Relaxed structures from a DFT study of these cases:
- TiCl4 adsorbed on a full inhibitor layer of acetic acid (bound by AcOH + OH* → C2H3O2* + H2O; 4.1 per nm²) on amorphous TiO2 with 4.1 OH per nm²
- the reaction [C2H3O2]* + TiCl4 → Cl* + [C2H3O2]TiCl3* at a full inhibitor layer of acetic acid (bound by AcOH + OH* → C2H3O2* + H2O; 4.1 per nm²) on amorphous TiO2 with 4.1 OH per nm²
- TiCl4 adsorbed on a full inhibitor layer of acetic acid (bound by AcOH + OH* → C2H3O2* + H2O; 4.1 per nm²), less one molecule per cell, on amorphous TiO2 with 4.1 OH per nm²
- the reaction O-H* + TiCl4 → O-TiCl3* + HCl at a full inhibitor layer of acetic acid (bound by AcOH + OH* → C2H3O2* + H2O; 4.1 per nm²), less one molecule per cell, on amorphous TiO2 with 4.1 OH per nm²
- the reaction [C2H3O2]* + TiCl4 → Cl* + [C2H3O2]TiCl3* at a full inhibitor layer of acetic acid (bound by AcOH + OH* → C2H3O2* + H2O; 4.1 per nm²), less one molecule per cell, on amorphous TiO2 with 4.1 OH per nm²

They can include metastable forms and reference structures, such as a clean host or a free molecule. Learned potentials proposed many of the starting structures, and made any amorphous part.

A slab (C10Cl4H16O80Ti37), relaxed in r2SCAN+rVV10 with the first 47 atoms held:
147
Lattice="13 0 0 -6.5 11.2583 0 0 0 30" pbc="T T F"
O 7.145 3.862 6
O -3.152 5.491 6.403
O 4.19 3.112 6.476
O 3.922 0.177 6.751
Ti 8.773 4.061 6.781
O -2.293 8.465 6.923
O 9.6 2.466 7.042
Ti 5.65 3.967 7.07
Ti -2.344 6.75 7.475
Ti 3.905 1.723 7.724
O 5.365 5.664 7.66
Ti -2.189 10.043 7.885
O -0.652 6.258 7.987
Ti 9.406 1.253 8.396
O 8.118 4.448 8.43
O 4.618 8.38 8.356
O 4.009 11.092 8.418
O 5.609 2.754 8.466
O 7.615 0.843 8.588
O 2.293 1.978 8.579
O -0.467 9.516 8.633
O -3.709 9.711 8.83
Ti 5.281 6.845 9.042
O 4.681 0.531 9.054
O -3.212 6.684 9.059
O 7.301 7.459 9.077
O 1.489 4.777 9.332
O 6.505 10.214 9.357
Ti 4.756 9.804 9.48
Ti 6.247 1.338 9.596
Ti 8.244 5.801 9.605
Ti 0.101 5.889 9.558
Ti -5.105 9.102 9.731
O 9.809 2.031 9.945
O 3.756 6.204 9.909
Ti 1.299 1.832 10.098
Ti 0.307 9.35 10.187
O 2.165 9.78 10.227
O -0.526 1.768 10.281
O 6.402 5.481 10.282
O 0.693 7.411 10.531
Ti 2.87 4.807 10.566
O -1.097 5.112 10.661
O 4.293 3.589 10.766
O 5.373 8.192 10.752
O -0.17 11.157 10.923
O 1.778 0.325 10.963
O 8.953 4.969 11.124
Ti 10.96 1.421 11.194
O 6.764 2.584 11.181
O 4.351 10.737 11.241
O 1.827 3.091 11.311
O -1.357 8.937 11.296
Ti 5.79 4.27 11.45
O -4.361 8.71 11.395
Ti -2.415 4.831 11.858
Ti 2.641 10.22 11.929
O 1.959 5.51 12.095
O 8.824 0.797 12.211
O 10.854 2.939 12.255
O 4.692 5.747 12.298
Ti 1.564 7.327 12.275
O 3.154 8.157 12.342
Ti -2.827 8.532 12.289
O 0.929 9.328 12.335
Ti 5.164 7.678 12.42
O -2.461 6.699 12.497
Ti 2.322 0.202 12.727
Ti -0.677 10.369 12.682
Ti 7.474 1.856 12.791
O -2.582 10.538 12.783
O 6.857 7.232 12.967
Ti 1.822 3.511 13.168
O 6.101 4.032 13.407
O 6.306 0.699 13.482
O 5.529 9.294 13.503
O 11.438 0.939 13.597
O 2.298 1.787 13.583
O 0.172 3.722 13.695
O -5.188 10.395 13.683
O -2.278 4.685 13.791
O -3.711 8.168 14.041
Ti 7.458 8.584 14.014
O 3.012 10.057 13.983
Ti -1.432 2.836 14.121
Ti 4.632 5.144 14.065
O 1.24 7.364 14.113
O -0.901 9.052 14.104
O 8.182 2.715 14.296
O 3.116 4.288 14.287
Ti -3.014 6.314 14.333
O 4.263 7.053 14.379
Ti 4.772 10.651 14.533
O 8.364 5.614 14.792
Ti 2.9 8.396 14.84
Ti 7.209 4.28 15.146
Ti -0.28 7.862 15.283
O -0.006 2.03 15.538
O -1.713 6.811 15.486
O 10.551 2.851 15.597
O 5.721 5.459 15.623
H 4.041 1.048 15.689
O 5.818 2.764 15.738
O 6.871 8.082 15.702
O 6.189 11.082 15.794
O 4.29 8.976 15.893
H -1.362 10.91 15.879
C 0.32 0.926 16.003
O 1.406 9.176 16.005
O 10.077 0.284 16.131
C 6.056 1.575 16.063
Ti 8.911 2.265 16.113
Ti 5.328 7.34 16.077
C 4.895 0.65 16.232
O 7.233 1.114 16.276
O 2.876 6.92 16.443
O 0.706 6.46 16.558
O 8.106 3.719 16.669
H -4.425 11.183 16.658
H 2.127 1.713 16.822
C 1.897 6.172 16.798
C 1.509 0.823 16.905
O -0.478 8.918 17.028
C 0.723 9.289 17.091
H 3.162 4.503 17.237
H 4.647 0.58 17.295
C 10.2 0.488 17.388
H 1.405 4.216 17.476
C 2.218 4.932 17.574
H 1.169 0.71 17.938
O 9.523 1.443 17.877
H 4.867 10.007 17.858
O 5.19 7.217 17.966
H 4.256 7.097 18.196
C 1.322 9.798 18.341
H 1.365 10.889 18.28
C 4.591 10.965 18.283
H 11.998 0.295 18.437
H 2.337 9.416 18.445
H 2.322 5.199 18.63
Cl 7.513 8.746 18.963
H 0.711 9.511 19.192
H 4.117 10.859 19.258
Cl 6.765 5.131 19.407
Ti 6.2 7.203 19.861
Cl 4.062 7.613 20.525
Cl 7.006 7.314 21.913

A slab (C10Cl4H16O80Ti37), relaxed in r2SCAN+rVV10 with the first 47 atoms held:
147
Lattice="13 0 0 -6.5 11.2583 0 0 0 30" pbc="T T F"
O 7.145 3.862 6
O -3.152 5.491 6.403
O 4.19 3.112 6.476
O 3.922 0.177 6.751
Ti 8.773 4.061 6.781
O -2.293 8.465 6.923
O 9.6 2.466 7.042
Ti 5.65 3.967 7.07
Ti -2.344 6.75 7.475
Ti 3.905 1.723 7.724
O 5.365 5.664 7.66
Ti -2.189 10.043 7.885
O -0.652 6.258 7.987
Ti 9.406 1.253 8.396
O 8.118 4.448 8.43
O 4.618 8.38 8.356
O 4.009 11.092 8.418
O 5.609 2.754 8.466
O 7.615 0.843 8.588
O 2.293 1.978 8.579
O -0.467 9.516 8.633
O -3.709 9.711 8.83
Ti 5.281 6.845 9.042
O 4.681 0.531 9.054
O -3.212 6.684 9.059
O 7.301 7.459 9.077
O 1.489 4.777 9.332
O 6.505 10.214 9.357
Ti 4.756 9.804 9.48
Ti 6.247 1.338 9.596
Ti 8.244 5.801 9.605
Ti 0.101 5.889 9.558
Ti -5.105 9.102 9.731
O 9.809 2.031 9.945
O 3.756 6.204 9.909
Ti 1.299 1.832 10.098
Ti 0.307 9.35 10.187
O 2.165 9.78 10.227
O -0.526 1.768 10.281
O 6.402 5.481 10.282
O 0.693 7.411 10.531
Ti 2.87 4.807 10.566
O -1.097 5.112 10.661
O 4.293 3.589 10.766
O 5.373 8.192 10.752
O -0.17 11.157 10.923
O 1.778 0.325 10.963
O 8.955 4.963 11.12
Ti 10.959 1.41 11.188
O 6.769 2.585 11.177
O 4.358 10.729 11.241
O 1.825 3.091 11.31
O -1.353 8.934 11.306
Ti 5.788 4.272 11.449
O -4.372 8.707 11.396
Ti -2.414 4.817 11.854
Ti 2.652 10.175 11.928
O 1.951 5.509 12.1
O 8.829 0.757 12.23
O 3.152 8.139 12.227
O 10.851 2.92 12.26
O 4.68 5.761 12.291
Ti 1.568 7.331 12.284
Ti -2.837 8.524 12.281
O 0.931 9.319 12.338
Ti 5.152 7.69 12.42
O -2.462 6.692 12.487
Ti 2.325 0.199 12.728
Ti -0.679 10.358 12.694
Ti 7.48 1.829 12.772
O -2.584 10.52 12.791
O 6.847 7.235 12.964
Ti 1.817 3.508 13.168
O 6.08 4.049 13.395
O 6.294 0.698 13.475
O 5.527 9.296 13.522
O 11.415 0.918 13.621
O 2.306 1.786 13.579
O 0.166 3.702 13.701
O -5.188 10.399 13.687
O -2.273 4.679 13.785
O -3.703 8.166 14.032
Ti 7.454 8.584 14.008
O 3.019 9.964 14.025
Ti -1.442 2.825 14.127
Ti 4.605 5.168 14.056
O -0.863 9.077 14.143
O 1.278 7.392 14.153
O 8.169 2.717 14.267
O 3.101 4.293 14.289
Ti -3.006 6.313 14.32
O 4.243 7.083 14.391
Ti 4.76 10.641 14.557
O 8.364 5.614 14.758
Ti 2.882 8.37 14.981
Ti 7.194 4.29 15.095
Ti -0.265 7.864 15.311
O -0.02 2.014 15.55
O -1.691 6.801 15.467
O 10.532 2.852 15.594
O 5.712 5.452 15.594
H 4.006 1.075 15.689
O 5.793 2.776 15.707
O 6.882 8.08 15.691
O 6.175 11.067 15.813
H -1.401 10.929 15.852
C 0.304 0.913 16.021
C 6.028 1.589 16.035
O 4.32 8.938 16.016
O 10.049 0.284 16.144
Ti 8.878 2.281 16.096
Ti 5.346 7.337 16.11
O 1.419 9.174 16.129
C 4.865 0.668 16.216
O 7.205 1.125 16.246
O 2.888 6.871 16.475
O 8.071 3.735 16.643
O 0.706 6.494 16.634
H -4.39 11.229 16.588
C 1.491 0.802 16.924
H 2.056 1.73 16.935
C 1.891 6.181 16.881
O -0.528 8.932 17.039
H 2.903 4.34 17.146
C 0.657 9.334 17.157
H 4.633 0.592 17.282
C 10.162 0.523 17.396
C 2.196 4.964 17.697
H 1.158 0.551 17.933
O 9.468 1.478 17.862
H 1.288 4.409 17.914
O 5.509 6.763 17.93
H 4.883 10.098 17.898
H 5.466 5.796 17.969
H 1.185 11.029 18.262
C 4.562 11.044 18.313
C 1.163 9.945 18.4
H 11.94 0.411 18.492
H 2.678 5.276 18.626
H 2.178 9.599 18.591
Cl 7.256 8.87 18.955
H 0.507 9.7 19.231
H 4.069 10.92 19.276
Ti 5.93 7.372 19.929
Cl 6.402 5.198 20.149
Cl 3.774 7.913 20.074
Cl 6.476 7.902 22.003

A slab (C10H16O80Ti36), relaxed in r2SCAN+rVV10 with the first 47 atoms held:
142
Lattice="13 0 0 -6.5 11.2583 0 0 0 27.5" pbc="T T F"
O 7.145 3.862 6
O -3.152 5.491 6.403
O 4.19 3.112 6.476
O 3.922 0.177 6.751
Ti 8.773 4.061 6.781
O -2.293 8.465 6.923
O 9.6 2.466 7.042
Ti 5.65 3.967 7.069
Ti -2.344 6.75 7.476
Ti 3.905 1.723 7.724
O 5.365 5.664 7.66
Ti -2.189 10.043 7.885
O -0.652 6.258 7.987
Ti 9.406 1.253 8.396
O 8.118 4.448 8.43
O 4.618 8.38 8.356
O 4.009 11.092 8.418
O 5.609 2.754 8.466
O 7.615 0.843 8.588
O 2.293 1.978 8.579
O -0.467 9.516 8.633
O -3.709 9.711 8.83
Ti 5.281 6.845 9.042
O 4.681 0.531 9.054
O -3.212 6.684 9.059
O 7.301 7.459 9.077
O 1.489 4.777 9.332
O 6.505 10.214 9.357
Ti 4.756 9.804 9.48
Ti 6.247 1.338 9.596
Ti 8.244 5.801 9.605
Ti 0.101 5.889 9.558
Ti -5.105 9.102 9.731
O 9.809 2.031 9.945
O 3.756 6.204 9.909
Ti 1.299 1.832 10.098
Ti 0.307 9.35 10.187
O 2.165 9.78 10.227
O -0.526 1.768 10.281
O 6.402 5.481 10.282
O 0.693 7.411 10.531
Ti 2.87 4.807 10.566
O -1.097 5.112 10.661
O 4.293 3.589 10.766
O 5.373 8.192 10.752
O -0.17 11.157 10.923
O 1.778 0.325 10.963
O 8.953 4.97 11.125
Ti 10.961 1.422 11.193
O 6.765 2.584 11.181
O 4.35 10.74 11.24
O 1.827 3.091 11.311
O -1.357 8.939 11.301
Ti 5.79 4.271 11.45
O -4.364 8.711 11.395
Ti -2.415 4.833 11.857
Ti 2.642 10.221 11.93
O 1.96 5.51 12.095
O 8.821 0.797 12.213
O 10.854 2.94 12.255
O 4.696 5.745 12.293
Ti 1.566 7.329 12.275
O 3.156 8.16 12.349
Ti -2.834 8.533 12.291
O 0.93 9.33 12.336
Ti 5.17 7.676 12.423
O -2.46 6.701 12.496
Ti 2.321 0.202 12.73
Ti -0.679 10.369 12.678
Ti 7.473 1.859 12.792
O -2.583 10.537 12.785
O 6.855 7.231 12.976
Ti 1.826 3.513 13.167
O 6.108 4.033 13.408
O 6.304 0.703 13.479
O 5.532 9.301 13.503
O 11.438 0.945 13.602
O 2.304 1.79 13.583
O 0.174 3.721 13.698
O -5.184 10.403 13.698
O -2.275 4.688 13.79
O -3.709 8.169 14.04
Ti 7.448 8.588 14.031
O 3.018 10.061 13.984
Ti -1.433 2.845 14.118
Ti 4.634 5.154 14.066
O 1.236 7.358 14.107
O -0.895 9.061 14.112
O 8.186 2.713 14.302
O 3.117 4.291 14.286
Ti -3.013 6.321 14.331
O 4.274 7.053 14.374
Ti 4.77 10.652 14.53
O 8.369 5.612 14.794
Ti 2.928 8.383 14.831
Ti 7.204 4.288 15.144
Ti -0.273 7.861 15.276
O 0.001 2.037 15.541
O -1.711 6.813 15.486
O 10.556 2.862 15.605
O 5.721 5.444 15.624
H 4.059 1.021 15.655
O 5.819 2.751 15.739
O 6.875 8.111 15.707
H -1.336 10.891 15.845
O 6.185 11.09 15.803
O 4.283 8.977 15.905
C 0.326 0.929 15.996
O 1.407 9.162 15.994
O 10.074 0.296 16.14
C 6.065 1.563 16.057
Ti 8.913 2.278 16.106
Ti 5.333 7.334 16.137
C 4.909 0.626 16.205
O 7.242 1.107 16.281
O 2.893 6.883 16.414
O 0.715 6.463 16.557
H 2.181 1.68 16.737
O 8.1 3.722 16.678
H -4.44 11.149 16.664
C 1.908 6.143 16.75
C 1.533 0.82 16.877
O -0.469 8.917 17.036
H 1.462 4.105 17.137
C 0.733 9.287 17.079
H 3.209 4.497 17.214
H 4.648 0.543 17.264
C 10.204 0.503 17.393
C 2.202 4.844 17.441
H 1.21 0.782 17.921
O 9.535 1.459 17.889
O 5.386 7.159 17.939
H 4.824 9.991 17.876
H 1.371 10.902 18.249
C 1.347 9.812 18.316
C 4.596 10.97 18.285
H 12.028 0.267 18.4
H 4.79 6.603 18.448
H 2.371 9.446 18.393
H 2.103 4.991 18.52
H 0.756 9.519 19.18
H 4.139 10.908 19.271

A slab (C10H16O80Ti36), relaxed in r2SCAN+rVV10 with the first 47 atoms held:
142
Lattice="13 0 0 -6.5 11.2583 0 0 0 27.5" pbc="T T F"
O 7.145 3.862 6
O -3.152 5.491 6.403
O 4.19 3.112 6.476
O 3.922 0.177 6.751
Ti 8.773 4.061 6.781
O -2.293 8.465 6.923
O 9.6 2.466 7.042
Ti 5.65 3.967 7.069
Ti -2.344 6.75 7.476
Ti 3.905 1.723 7.724
O 5.365 5.664 7.66
Ti -2.189 10.043 7.885
O -0.652 6.258 7.987
Ti 9.406 1.253 8.396
O 8.118 4.448 8.43
O 4.618 8.38 8.356
O 4.009 11.092 8.418
O 5.609 2.754 8.466
O 7.615 0.843 8.588
O 2.293 1.978 8.579
O -0.467 9.516 8.633
O -3.709 9.711 8.83
Ti 5.281 6.845 9.042
O 4.681 0.531 9.054
O -3.212 6.684 9.059
O 7.301 7.459 9.077
O 1.489 4.777 9.332
O 6.505 10.214 9.357
Ti 4.756 9.804 9.48
Ti 6.247 1.338 9.596
Ti 8.244 5.801 9.605
Ti 0.101 5.889 9.558
Ti -5.105 9.102 9.731
O 9.809 2.031 9.945
O 3.756 6.204 9.909
Ti 1.299 1.832 10.098
Ti 0.307 9.35 10.187
O 2.165 9.78 10.227
O -0.526 1.768 10.281
O 6.402 5.481 10.282
O 0.693 7.411 10.531
Ti 2.87 4.807 10.566
O -1.097 5.112 10.661
O 4.293 3.589 10.766
O 5.373 8.192 10.752
O -0.17 11.157 10.923
O 1.778 0.325 10.963
O 8.952 4.97 11.125
Ti 10.961 1.422 11.193
O 6.765 2.584 11.181
O 4.35 10.74 11.241
O 1.827 3.091 11.311
O -1.356 8.939 11.301
Ti 5.79 4.271 11.45
O -4.364 8.71 11.394
Ti -2.415 4.833 11.857
Ti 2.641 10.222 11.93
O 1.96 5.51 12.095
O 8.821 0.798 12.213
O 10.854 2.94 12.255
O 4.696 5.745 12.293
Ti 1.565 7.329 12.276
Ti -2.834 8.533 12.291
O 0.93 9.329 12.336
Ti 5.17 7.676 12.423
O 3.156 8.16 12.351
O -2.46 6.701 12.495
Ti 2.321 0.203 12.73
Ti -0.679 10.369 12.679
Ti 7.473 1.86 12.793
O -2.583 10.537 12.785
O 6.855 7.231 12.976
Ti 1.826 3.513 13.166
O 6.109 4.033 13.408
O 6.305 0.703 13.479
O 5.532 9.301 13.503
O 11.438 0.945 13.603
O 2.304 1.79 13.583
O 0.174 3.721 13.699
O -5.183 10.403 13.698
O -2.275 4.688 13.79
O -3.709 8.169 14.04
Ti 7.448 8.588 14.031
O 3.018 10.062 13.984
Ti -1.432 2.845 14.119
Ti 4.634 5.154 14.066
O 1.236 7.358 14.107
O -0.895 9.061 14.112
O 8.187 2.713 14.302
O 3.117 4.291 14.286
Ti -3.013 6.321 14.331
O 4.274 7.053 14.374
Ti 4.769 10.652 14.53
O 8.369 5.612 14.794
Ti 2.928 8.384 14.83
Ti 7.204 4.288 15.144
Ti -0.273 7.861 15.276
O 0.004 2.036 15.543
O -1.711 6.813 15.486
O 10.558 2.863 15.606
O 5.721 5.444 15.624
H 4.06 1.021 15.656
O 5.821 2.751 15.738
O 6.875 8.11 15.707
H -1.334 10.891 15.844
O 6.185 11.089 15.803
O 4.282 8.978 15.904
C 0.327 0.927 15.997
O 1.408 9.162 15.992
O 10.074 0.296 16.14
C 6.066 1.563 16.058
Ti 8.914 2.279 16.107
Ti 5.332 7.334 16.137
C 4.91 0.626 16.205
O 7.243 1.108 16.282
O 2.892 6.882 16.413
O 0.714 6.464 16.557
H 2.179 1.679 16.748
O 8.101 3.723 16.678
C 1.908 6.142 16.748
H -4.434 11.149 16.65
C 1.535 0.814 16.876
O -0.468 8.918 17.036
H 1.477 4.096 17.096
C 0.733 9.288 17.078
H 3.216 4.506 17.232
H 4.65 0.541 17.264
C 10.205 0.504 17.393
C 2.199 4.839 17.433
H 1.212 0.759 17.919
O 9.537 1.46 17.89
O 5.385 7.159 17.938
H 4.831 9.995 17.874
H 1.372 10.903 18.247
C 1.349 9.813 18.315
C 4.598 10.971 18.285
H 12.027 0.273 18.405
H 4.786 6.61 18.45
H 2.372 9.447 18.392
H 2.062 4.972 18.51
H 0.758 9.519 19.179
H 4.138 10.904 19.269

A slab (C10Cl4H16O80Ti37), relaxed in r2SCAN+rVV10 with the first 47 atoms held:
147
Lattice="13 0 0 -6.5 11.2583 0 0 0 30" pbc="T T F"
O 7.145 3.862 6
O -3.152 5.491 6.403
O 4.19 3.112 6.476
O 3.922 0.177 6.751
Ti 8.773 4.061 6.781
O -2.293 8.465 6.923
O 9.6 2.466 7.042
Ti 5.65 3.967 7.07
Ti -2.344 6.75 7.475
Ti 3.905 1.723 7.724
O 5.365 5.664 7.66
Ti -2.189 10.043 7.885
O -0.652 6.258 7.987
Ti 9.406 1.253 8.396
O 8.118 4.448 8.43
O 4.618 8.38 8.356
O 4.009 11.092 8.418
O 5.609 2.754 8.466
O 7.615 0.843 8.588
O 2.293 1.978 8.579
O -0.467 9.516 8.633
O -3.709 9.711 8.83
Ti 5.281 6.845 9.042
O 4.681 0.531 9.054
O -3.212 6.684 9.059
O 7.301 7.459 9.077
O 1.489 4.777 9.332
O 6.505 10.214 9.357
Ti 4.756 9.804 9.48
Ti 6.247 1.338 9.596
Ti 8.244 5.801 9.605
Ti 0.101 5.889 9.558
Ti -5.105 9.102 9.731
O 9.809 2.031 9.945
O 3.756 6.204 9.909
Ti 1.299 1.832 10.098
Ti 0.307 9.35 10.187
O 2.165 9.78 10.227
O -0.526 1.768 10.281
O 6.402 5.481 10.282
O 0.693 7.411 10.531
Ti 2.87 4.807 10.566
O -1.097 5.112 10.661
O 4.293 3.589 10.766
O 5.373 8.192 10.752
O -0.17 11.157 10.923
O 1.778 0.325 10.963
O 8.956 4.961 11.119
Ti 10.96 1.408 11.188
O 6.767 2.587 11.183
O 4.359 10.73 11.24
O 1.825 3.09 11.311
O -1.354 8.932 11.307
O -4.379 8.709 11.402
Ti 5.786 4.275 11.454
Ti -2.413 4.815 11.853
Ti 2.653 10.171 11.926
O 1.95 5.505 12.101
O 8.833 0.755 12.231
O 3.152 8.139 12.201
O 10.855 2.919 12.26
O 4.674 5.758 12.293
Ti 1.572 7.332 12.286
Ti -2.838 8.523 12.277
O 0.932 9.317 12.336
Ti 5.144 7.687 12.417
O -2.465 6.69 12.485
Ti 2.332 0.205 12.724
Ti -0.676 10.354 12.701
Ti 7.483 1.825 12.771
O -2.582 10.516 12.794
O 6.842 7.229 12.957
Ti 1.823 3.513 13.168
O 6.079 4.063 13.405
O 6.295 0.696 13.478
O 5.529 9.298 13.506
O 11.421 0.918 13.618
O 2.32 1.791 13.578
O 0.173 3.698 13.711
O -5.188 10.408 13.681
O -2.269 4.678 13.784
O -3.701 8.166 14.03
Ti 7.459 8.589 13.979
O 3.017 9.954 14.02
Ti -1.437 2.823 14.125
Ti 4.601 5.185 14.067
O 1.289 7.4 14.155
O -0.849 9.082 14.156
O 8.169 2.715 14.267
O 3.101 4.303 14.294
Ti -3.007 6.31 14.316
O 4.228 7.089 14.386
Ti 4.762 10.635 14.547
O 8.363 5.606 14.742
Ti 2.881 8.385 15.012
Ti 7.191 4.29 15.097
Ti -0.258 7.85 15.314
O -1.685 6.792 15.459
O -0.014 2.007 15.556
O 10.538 2.848 15.594
O 5.721 5.475 15.61
H 4.018 1.072 15.653
O 5.794 2.783 15.707
O 6.888 8.097 15.667
O 6.168 11.06 15.814
H -1.4 10.928 15.894
C 0.308 0.901 16.019
C 6.028 1.596 16.034
O 4.329 8.95 16
O 10.048 0.274 16.128
Ti 8.883 2.278 16.092
Ti 5.367 7.339 16.109
C 4.861 0.68 16.215
O 7.204 1.129 16.243
O 1.431 9.18 16.175
O 2.919 6.86 16.507
H -4.349 11.251 16.49
O 8.078 3.729 16.642
O 0.734 6.479 16.599
C 1.915 6.131 16.823
C 1.508 0.772 16.901
H 2.047 1.711 16.969
O -0.537 8.901 17.037
H 1.509 4.07 17.058
C 0.632 9.344 17.173
H 4.598 0.648 17.277
C 10.158 0.493 17.383
H 3.211 4.526 17.402
C 2.168 4.82 17.496
H 1.199 0.433 17.892
O 9.478 1.454 17.857
H 4.854 10.038 17.881
Cl 8.883 6.713 17.972
O 5.623 7.137 17.973
H 1.148 11.088 18.205
C 4.538 10.985 18.301
C 1.069 10.018 18.409
H 11.918 0.341 18.503
H 1.914 4.924 18.554
H 2.049 9.642 18.699
Ti 7.038 7.204 19.034
H 4.097 7.252 19.01
H 0.346 9.844 19.201
H 4.029 10.854 19.255
Cl 7.191 9.252 19.832
Cl 3.168 7.427 19.907
Cl 6.727 5.792 20.676

A slab (C10Cl3H15O80Ti37), relaxed in r2SCAN+rVV10 with the first 47 atoms held:
145
Lattice="13 0 0 -6.5 11.2583 0 0 0 30" pbc="T T F"
O 7.145 3.862 6
O -3.152 5.491 6.403
O 4.19 3.112 6.476
O 3.922 0.177 6.751
Ti 8.773 4.061 6.781
O -2.293 8.465 6.923
O 9.6 2.466 7.042
Ti 5.65 3.967 7.07
Ti -2.344 6.75 7.475
Ti 3.905 1.723 7.724
O 5.365 5.664 7.66
Ti -2.189 10.043 7.885
O -0.652 6.258 7.987
Ti 9.406 1.253 8.396
O 8.118 4.448 8.43
O 4.618 8.38 8.356
O 4.009 11.092 8.418
O 5.609 2.754 8.466
O 7.615 0.843 8.588
O 2.293 1.978 8.579
O -0.467 9.516 8.633
O -3.709 9.711 8.83
Ti 5.281 6.845 9.042
O 4.681 0.531 9.054
O -3.212 6.684 9.059
O 7.301 7.459 9.077
O 1.489 4.777 9.332
O 6.505 10.214 9.357
Ti 4.756 9.804 9.48
Ti 6.247 1.338 9.596
Ti 8.244 5.801 9.605
Ti 0.101 5.889 9.558
Ti -5.105 9.102 9.731
O 9.809 2.031 9.945
O 3.756 6.204 9.909
Ti 1.299 1.832 10.098
Ti 0.307 9.35 10.187
O 2.165 9.78 10.227
O -0.526 1.768 10.281
O 6.402 5.481 10.282
O 0.693 7.411 10.531
Ti 2.87 4.807 10.566
O -1.097 5.112 10.661
O 4.293 3.589 10.766
O 5.373 8.192 10.752
O -0.17 11.157 10.923
O 1.778 0.325 10.963
O 8.953 4.971 11.125
Ti 10.961 1.422 11.194
O 6.764 2.584 11.183
O 4.351 10.738 11.241
O 1.827 3.091 11.312
O -1.357 8.937 11.297
Ti 5.79 4.271 11.449
O -4.36 8.712 11.395
Ti -2.415 4.832 11.858
Ti 2.643 10.22 11.93
O 1.957 5.512 12.094
O 8.824 0.797 12.214
O 10.851 2.939 12.255
O 4.691 5.744 12.292
Ti 1.564 7.327 12.273
O 3.154 8.16 12.345
Ti -2.828 8.532 12.292
O 0.93 9.329 12.336
Ti 5.168 7.676 12.421
O -2.457 6.699 12.499
Ti 2.32 0.198 12.729
Ti -0.677 10.368 12.682
Ti 7.475 1.857 12.793
O -2.582 10.536 12.787
O 6.859 7.228 12.965
Ti 1.821 3.506 13.169
O 6.105 4.039 13.408
O 6.306 0.7 13.482
O 5.534 9.296 13.5
O 11.439 0.941 13.598
O 2.295 1.784 13.585
O 0.169 3.719 13.692
O -5.186 10.393 13.692
O -2.279 4.684 13.791
O -3.709 8.166 14.044
Ti 7.453 8.579 14.019
O 3.02 10.058 13.984
Ti -1.435 2.838 14.121
Ti 4.63 5.149 14.063
O 1.248 7.362 14.113
O -0.897 9.048 14.104
O 8.18 2.718 14.299
O 3.116 4.286 14.282
Ti -3.007 6.316 14.335
O 4.271 7.057 14.363
Ti 4.774 10.65 14.532
O 8.368 5.617 14.795
Ti 2.909 8.383 14.826
Ti 7.205 4.289 15.143
Ti -0.271 7.862 15.284
O -0.013 2.035 15.542
O -1.699 6.802 15.487
O 10.546 2.856 15.599
O 5.716 5.461 15.624
H 4.032 1.062 15.692
O 5.813 2.769 15.733
O 6.855 8.082 15.696
O 6.188 11.087 15.8
O 4.299 8.972 15.899
H -1.371 10.92 15.854
C 0.314 0.933 16.01
O 1.41 9.178 15.996
O 10.074 0.288 16.135
C 6.051 1.581 16.059
Ti 8.905 2.275 16.114
Ti 5.311 7.336 16.108
C 4.889 0.655 16.223
O 7.227 1.12 16.277
O 2.906 6.926 16.406
O 0.734 6.499 16.594
O 8.097 3.727 16.675
H -4.422 11.205 16.661
H 2.109 1.733 16.845
C 1.93 6.212 16.824
C 1.501 0.835 16.916
O -0.481 8.94 17.012
C 0.721 9.31 17.074
H 3.094 4.467 17.188
H 4.649 0.569 17.287
C 10.202 0.499 17.388
C 2.266 5.008 17.647
H 1.394 4.369 17.754
H 4.911 10.044 17.834
H 1.156 0.709 17.946
O 9.527 1.454 17.88
O 5.367 7.158 17.967
H 1.344 10.925 18.25
C 1.313 9.835 18.319
C 4.594 10.977 18.286
H 2.33 9.459 18.423
H 11.974 0.33 18.498
H 2.596 5.344 18.633
H 0.707 9.544 19.173
H 4.09 10.819 19.239
Ti 5.544 7.255 19.684
Cl 6.979 8.862 20.147
Cl 6.215 5.31 20.441
Cl 3.554 7.761 20.511
